Relaxed surfaces of AcRh (P63/mmc)

Miller indices refer to the conventional cell with roughly a = 4.6 Å, c = 6.0 Å. A slab's termination, or an adsorbate's site, needn't be the most stable one. Unless it was free, the lattice is the bulk crystal's, which may come from another functional.

A (10-10) slab (8 Ac and 8 Rh atoms), relaxed in r2SCAN:
16
Lattice="4.542 0 0 0 6.085 0 0 0 30.2229" pbc="T T F"
Ac 0 4.564 8.103
Rh 2.271 0.03 9.21
Rh 2.271 3.012 9.21
Ac 0 1.521 10.58
Ac 2.271 4.564 11.784
Rh 0 3.056 13.139
Rh 0 6.072 13.139
Ac 2.271 1.521 14.446
Ac 0 4.564 15.776
Rh 2.271 0.013 17.084
Rh 2.271 3.029 17.084
Ac 0 1.521 18.438
Ac 2.271 4.564 19.642
Rh 0 3.073 21.013
Rh 0 6.055 21.013
Ac 2.271 1.521 22.12

A (10-11) slab (20 Ac and 20 Rh atoms), relaxed in r2SCAN:
40
Lattice="7.5932 0 0 -2.7169 8.6683 0 0 0 32.317" pbc="T T F"
Rh 0.063 0.039 8.431
Ac 2.381 7.895 9.135
Ac 3.441 3.427 9.249
Rh 2.483 0.82 9.673
Rh 1.227 5.113 9.755
Ac -0.189 2.376 9.917
Ac -1.469 6.656 9.876
Rh 4.865 1.585 11.153
Rh 3.595 5.813 11.159
Ac 2.316 0.726 12.58
Ac 0.962 5.065 12.613
Rh -1.632 6.623 12.843
Rh -0.3 2.298 12.878
Ac 4.738 3.869 13.126
Ac 3.394 8.201 13.076
Rh 2.148 3.056 14.512
Rh 0.818 7.396 14.501
Ac -0.43 2.239 15.892
Ac -1.78 6.588 15.879
Rh 3.245 8.151 16.141
Rh 4.592 3.825 16.176
Ac 3.39 1.069 16.425
Ac 2.024 5.388 16.438
Rh 0.813 0.252 17.805
Rh -0.574 4.58 17.816
Ac 4.443 3.775 19.241
Ac 3.099 8.107 19.191
Rh 3.261 1.01 19.439
Rh 1.876 5.353 19.474
Ac 0.644 2.582 19.737
Ac -0.718 6.911 19.704
Rh 5.688 1.723 21.165
Rh 4.242 6.163 21.158
Ac 3.149 0.932 22.4
Ac 1.713 5.32 22.441
Rh 0.478 2.488 22.644
Rh -0.983 6.863 22.562
Ac 4.395 8.549 23.068
Ac 5.456 4.081 23.183
Rh 2.897 3.269 23.886

A (10-12) slab (14 Ac and 14 Rh atoms), relaxed in r2SCAN:
28
Lattice="4.542 0 0 0 9.9457 0 0 0 31.0418" pbc="T T F"
Ac 2.271 9.7 7.966
Rh 0 1.742 8.485
Rh 2.271 6.982 8.548
Ac 2.271 3.737 8.623
Ac 0 6.725 10.238
Rh 0 3.728 10.659
Rh 2.271 8.732 10.793
Ac 0 0.728 11.144
Ac 2.271 3.629 12.693
Rh 2.271 0.624 13.133
Rh 0 5.572 13.093
Ac 2.271 7.543 13.518
Ac 0 0.509 15.135
Rh 2.271 2.473 15.521
Rh 0 7.446 15.521
Ac 0 4.437 15.907
Ac 2.271 7.349 17.524
Rh 2.271 4.322 17.909
Rh 0 9.319 17.949
Ac 2.271 1.317 18.349
Ac 0 4.218 19.898
Rh 2.271 6.159 20.249
Rh 0 1.218 20.383
Ac 0 8.167 20.804
Ac 2.271 1.209 22.419
Rh 2.271 7.91 22.494
Rh 0 3.204 22.557
Ac 2.271 5.191 23.076

A (11-24) slab (18 Ac and 18 Rh atoms), relaxed in r2SCAN:
36
Lattice="7.867 0 0 0 10.9338 0 0 0 25.9111" pbc="T T F"
Ac 6.654 2.681 7.969
Ac 1.213 8.148 7.969
Rh 0.127 0.069 8.25
Rh 7.74 5.536 8.25
Ac 2.734 0.798 9.072
Ac 5.134 6.265 9.072
Rh 4.175 3.457 9.306
Rh 3.692 8.923 9.306
Ac 1.378 4.42 10.374
Ac 6.489 9.887 10.374
Rh 0.1 1.739 10.472
Rh 7.767 7.205 10.472
Ac 5.293 2.542 11.722
Rh 3.951 5.277 11.697
Ac 2.574 8.009 11.722
Rh 3.916 10.744 11.697
Ac 1.328 0.653 12.956
Rh 0 3.386 12.956
Ac 6.539 6.12 12.956
Rh 0 8.853 12.956
Rh 3.916 1.496 14.214
Ac 2.574 4.231 14.189
Rh 3.951 6.963 14.214
Ac 5.293 9.698 14.189
Rh 7.767 5.034 15.439
Rh 0.1 10.501 15.439
Ac 6.489 2.353 15.538
Ac 1.378 7.819 15.538
Rh 3.692 3.316 16.605
Rh 4.175 8.783 16.605
Ac 2.734 0.508 16.839
Ac 5.134 5.975 16.839
Rh 0.127 1.237 17.661
Rh 7.74 6.704 17.661
Ac 1.213 4.092 17.942
Ac 6.654 9.559 17.942

A (20-21) slab (28 Ac and 28 Rh atoms), relaxed in r2SCAN:
56
Lattice="9.0841 0 0 2.271 12.7899 0 0 0 28.9" pbc="T T F"
Ac 2.242 4.846 8.305
Ac 6.842 4.857 8.307
Rh 9.084 0.222 8.417
Rh 9.086 3.02 8.972
Rh 4.541 3.113 9.037
Ac 2.306 1.061 9.659
Ac 6.784 1.072 9.674
Rh 4.543 5.926 9.848
Rh 9.08 5.912 9.83
Ac 2.273 10.502 9.771
Ac 6.816 10.187 9.907
Rh 4.582 8.677 10.681
Rh 9.043 8.67 10.697
Rh 4.609 11.557 11.536
Rh 9.019 11.557 11.534
Ac 6.805 6.803 11.624
Ac 2.278 6.874 11.568
Ac 9.095 3.578 11.815
Ac 4.531 3.581 11.85
Rh 2.275 1.681 12.587
Rh 6.81 1.686 12.603
Ac 2.265 12.644 13.249
Ac 6.821 12.629 13.303
Rh 6.816 4.53 13.591
Rh 2.267 4.58 13.564
Ac 4.543 9.356 13.595
Ac 9.082 9.351 13.597
Rh 2.273 7.485 14.423
Rh 6.811 7.466 14.477
Ac 4.541 5.595 15.305
Ac 9.086 5.6 15.303
Rh 2.268 10.421 15.309
Rh 6.817 10.37 15.336
Ac 2.264 2.321 15.597
Ac 6.819 2.307 15.651
Rh 4.538 0.48 16.313
Rh 9.087 0.475 16.297
Ac 4.553 11.369 17.05
Ac 9.073 11.373 17.085
Ac 2.279 8.147 17.276
Ac 6.807 8.076 17.332
Rh 4.475 3.394 17.364
Rh 9.149 3.394 17.366
Rh 4.502 6.273 18.219
Rh 9.125 6.28 18.203
Ac 2.268 4.763 18.993
Ac 6.811 4.449 19.129
Rh 4.541 9.024 19.052
Rh 9.088 9.039 19.07
Ac 4.507 1.1 19.241
Ac 9.113 1.089 19.226
Rh 4.544 11.838 19.863
Rh 9.082 11.93 19.928
Rh 6.813 1.938 20.483
Ac 2.242 10.094 20.593
Ac 6.842 10.105 20.595

A (31-40) slab (20 Ac and 20 Rh atoms), relaxed in r2SCAN:
40
Lattice="6.085 0 0 0 16.3765 0 0 0 27.0733" pbc="T T F"
Ac 4.564 15.811 8.151
Rh 3.09 13.359 8.884
Rh 6.038 13.359 8.884
Ac 4.564 3.719 9.152
Ac 1.521 11.066 9.316
Rh 0.05 1.31 9.678
Rh 2.993 1.31 9.678
Ac 4.564 8 10.136
Ac 1.521 15.105 10.55
Rh 0.027 5.637 10.824
Rh 3.015 5.637 10.824
Ac 4.564 12.581 11.268
Ac 1.521 3.131 11.575
Rh 0.013 9.978 11.718
Rh 3.029 9.978 11.718
Ac 4.564 0.643 12.204
Ac 1.521 7.569 12.642
Rh 0.011 14.493 13.063
Rh 3.031 14.493 13.063
Ac 4.564 5.08 13.326
Ac 1.521 11.927 13.747
Rh 3.054 2.513 14.01
Rh 6.074 2.513 14.01
Ac 4.564 9.437 14.432
Ac 1.521 16.364 14.869
Rh 3.056 7.028 15.355
Rh 6.072 7.028 15.355
Ac 4.564 13.875 15.499
Ac 1.521 4.426 15.806
Rh 3.069 11.369 16.249
Rh 6.058 11.369 16.249
Ac 4.564 1.901 16.524
Ac 1.521 9.006 16.938
Rh 3.092 15.696 17.395
Rh 6.035 15.696 17.395
Ac 4.564 5.941 17.757
Ac 1.521 13.287 17.921
Rh 0.047 3.648 18.189
Rh 2.995 3.648 18.189
Ac 1.521 1.195 18.922

A (20-23) slab (32 Ac and 32 Rh atoms), relaxed in r2SCAN:
64
Lattice="9.0841 0 0 2.271 16.9517 0 0 0 27.0958" pbc="T T F"
Rh 2.269 16.843 8.501
Ac 6.819 9.811 8.584
Ac 2.267 9.896 8.585
Ac 2.271 14.075 8.637
Ac 6.811 13.692 8.681
Rh 4.572 11.938 8.797
Rh 9.051 11.936 8.798
Rh 6.829 7.223 9.554
Rh 2.258 7.271 9.563
Ac 2.326 0.186 9.971
Ac 6.756 0.179 9.972
Ac 2.231 4.181 10.001
Ac 6.851 4.157 10.015
Rh 9.089 2.206 10.17
Rh 4.537 2.283 10.295
Rh 4.613 14.239 10.663
Rh 9.009 14.236 10.662
Ac 4.547 7.285 11.264
Ac 9.08 7.303 11.293
Rh 6.812 9.317 11.526
Rh 2.273 9.354 11.506
Ac 4.54 11.323 11.574
Ac 9.085 11.325 11.577
Rh 4.545 4.408 12.119
Rh 9.084 4.381 12.084
Ac 2.274 14.434 12.658
Ac 6.809 14.4 12.7
Rh 4.548 16.384 12.842
Rh 9.076 16.39 12.838
Ac 9.086 1.458 12.993
Ac 4.539 1.448 13.052
Rh 2.273 11.509 13.546
Rh 6.811 11.442 13.55
Ac 2.274 4.551 14.044
Ac 6.811 4.541 14.102
Rh 4.536 6.567 14.253
Rh 9.092 6.561 14.257
Ac 6.811 8.516 14.438
Ac 2.275 8.55 14.396
Rh 2.268 1.591 14.977
Rh 6.813 1.618 15.012
Ac 4.544 11.628 15.522
Ac 9.083 11.626 15.518
Rh 2.273 13.633 15.57
Rh 6.811 13.597 15.59
Ac 9.088 15.648 15.803
Ac 4.537 15.665 15.832
Rh 4.471 8.712 16.433
Rh 9.159 8.714 16.433
Rh 2.277 3.716 16.8
Rh 6.808 3.792 16.926
Ac 4.582 1.818 17.095
Ac 9.046 1.841 17.08
Ac 4.487 5.813 17.125
Ac 9.141 5.82 17.124
Rh 2.255 15.727 17.541
Rh 6.826 15.679 17.533
Rh 4.512 11.013 18.299
Rh 9.117 11.015 18.298
Ac 2.273 9.259 18.415
Ac 6.813 8.875 18.458
Ac 2.265 13.14 18.512
Ac 6.818 13.055 18.511
Rh 6.815 6.107 18.594

A (30-32) slab (18 Ac and 18 Rh atoms), relaxed in r2SCAN:
36
Lattice="4.542 0 0 0 19.878 0 0 0 26.637" pbc="T T F"
Ac 0 3.445 8.235
Rh 2.271 1.539 8.611
Ac 2.271 15.513 9.006
Ac 0 19.356 8.969
Rh 0 11.139 9.065
Rh 2.271 4.34 9.844
Rh 0 13.941 9.76
Ac 0 8.625 10.2
Ac 2.271 11.851 10.498
Rh 0 16.809 10.537
Rh 2.271 6.883 11.1
Ac 2.271 1.753 11.438
Ac 0 5.062 11.789
Rh 0 19.589 11.866
Rh 2.271 9.453 12.305
Ac 2.271 17.67 12.417
Ac 0 14.401 12.672
Rh 0 2.475 13.319
Rh 2.271 12.414 13.319
Ac 0 10.426 13.965
Ac 2.271 7.157 14.22
Rh 2.271 15.375 14.333
Rh 0 5.238 14.771
Ac 0 19.765 14.848
Ac 2.271 3.196 15.199
Rh 2.271 17.944 15.537
Rh 0 8.018 16.1
Ac 2.271 12.976 16.139
Ac 0 16.203 16.437
Rh 2.271 0.609 16.793
Rh 0 10.886 16.878
Ac 2.271 9.314 17.631
Rh 0 13.689 17.572
Ac 0 5.471 17.668
Rh 2.271 3.41 18.027
Ac 0 1.505 18.402

A (30-31) slab (16 Ac and 16 Rh atoms), relaxed in r2SCAN with the first 13 atoms held:
32
Lattice="4.542 0 0 2.271 18.6739 0 0 0 26.6949" pbc="T T F"
Rh 2.271 14.043 11.425
Ac 2.271 3.08 11.745
Rh 2.271 17.017 12.066
Ac 4.542 12.279 12.386
Rh 4.542 1.317 12.707
Ac 2.271 9.029 13.027
Rh 4.542 4.291 13.347
Ac 4.542 18.228 13.668
Rh 4.542 7.266 13.988
Ac 2.271 14.977 14.309
Rh 4.542 10.24 14.629
Ac 2.271 5.502 14.95
Rh 4.542 13.214 15.27
Ac 4.541 3.938 8.118
Rh 4.54 18.021 8.671
Rh 2.27 2.253 8.964
Ac 4.541 9.783 9.376
Rh 2.271 5.198 9.53
Ac 4.541 0.324 9.863
Rh 2.271 8.07 10.171
Ac 4.543 15.728 10.337
Rh 2.271 11.081 10.782
Ac 4.542 6.325 11.166
Ac 4.542 2.216 15.476
Rh 4.542 16.158 15.928
Ac 2.271 11.674 16.135
Rh 2.272 0.504 16.525
Ac 4.543 8.145 16.806
Rh 2.271 3.327 17.16
Ac 2.271 17.448 17.317
Rh 2.271 6.289 17.678
Ac 4.541 4.524 18.541

A (21-30) slab (14 Ac and 14 Rh atoms), relaxed in r2SCAN:
28
Lattice="6.085 0 0 0 12.0171 0 0 0 25.7115" pbc="T T F"
Ac 4.564 11.131 8.165
Rh 3.082 8.652 8.608
Rh 6.045 8.652 8.608
Ac 1.521 6.328 8.873
Ac 4.564 3.232 9.425
Rh 0.047 0.858 9.911
Rh 2.996 0.858 9.911
Ac 1.521 10.252 10.448
Ac 4.564 7.699 10.924
Rh 0.012 5.073 11.178
Rh 3.031 5.073 11.178
Ac 1.521 2.592 11.902
Ac 4.564 0.038 12.365
Rh 0 9.442 12.856
Rh 3.042 9.442 12.856
Ac 1.521 6.829 13.347
Ac 4.564 4.275 13.81
Rh 3.054 1.794 14.534
Rh 6.073 1.794 14.534
Ac 1.521 11.185 14.787
Ac 4.564 8.632 15.263
Rh 3.089 6.009 15.8
Rh 6.038 6.009 15.8
Ac 1.521 3.635 16.287
Ac 4.564 0.539 16.839
Rh 0.04 10.232 17.104
Rh 3.003 10.232 17.104
Ac 1.521 7.753 17.546

A (20-21) slab (14 Ac and 14 Rh atoms), relaxed in r2SCAN with the first 9 atoms held:
28
Lattice="4.542 0 0 2.271 12.7899 0 0 0 28.7441" pbc="T T F"
Rh 2.271 1.685 12.579
Ac 2.271 12.624 13.358
Rh 2.271 4.58 13.514
Ac 4.542 9.326 13.67
Rh 2.271 7.475 14.45
Ac 4.542 5.625 15.23
Rh 2.271 10.37 15.386
Ac 2.271 2.326 15.542
Rh 4.542 0.476 16.321
Ac 2.273 4.75 8.257
Rh 4.542 0.105 8.439
Rh 4.542 2.992 8.941
Ac 2.271 0.993 9.722
Rh 4.543 5.881 9.78
Ac 2.271 10.482 9.785
Rh 4.542 8.737 10.731
Ac 2.271 6.91 11.497
Rh 4.543 11.512 11.716
Ac 4.542 3.587 11.77
Ac 4.542 11.373 17.077
Ac 2.271 8.123 17.292
Rh 4.542 3.348 17.423
Rh 4.542 6.283 18.196
Ac 2.271 4.681 18.935
Rh 4.542 9.017 19.075
Ac 4.541 1.039 19.222
Rh 4.542 11.892 19.884
Ac 2.27 10.065 20.587

A (20-23) slab (16 Ac and 16 Rh atoms), relaxed in r2SCAN with the first 12 atoms held:
32
Lattice="4.542 0 0 2.271 16.9517 0 0 0 26.5075" pbc="T T F"
Rh 2.271 11.475 11.548
Ac 2.271 4.548 12.136
Rh 4.542 6.553 12.254
Ac 2.271 8.558 12.371
Rh 2.271 1.63 12.96
Ac 4.542 11.655 13.548
Rh 2.271 13.66 13.666
Ac 4.542 15.664 13.783
Rh 4.542 8.737 14.372
Ac 4.542 1.81 14.96
Rh 2.271 3.815 15.078
Ac 4.542 5.819 15.195
Ac 4.541 16.827 7.964
Ac 2.271 3.804 8.134
Rh 4.541 1.984 8.171
Rh 4.544 14.283 8.992
Ac 4.543 7.28 9.385
Ac 4.542 11.25 9.479
Rh 2.271 9.288 9.619
Rh 4.542 4.419 10.014
Ac 2.272 14.369 10.709
Rh 4.542 16.422 10.918
Ac 4.542 1.454 10.987
Rh 2.272 15.88 15.746
Rh 4.542 10.857 16.339
Ac 2.272 8.936 16.482
Ac 2.27 12.955 16.533
Rh 2.271 5.86 16.945
Rh 4.543 1.104 17.682
Ac 2.27 3.126 17.948
Ac 4.543 15.96 17.874
Rh 4.542 13.248 18.085
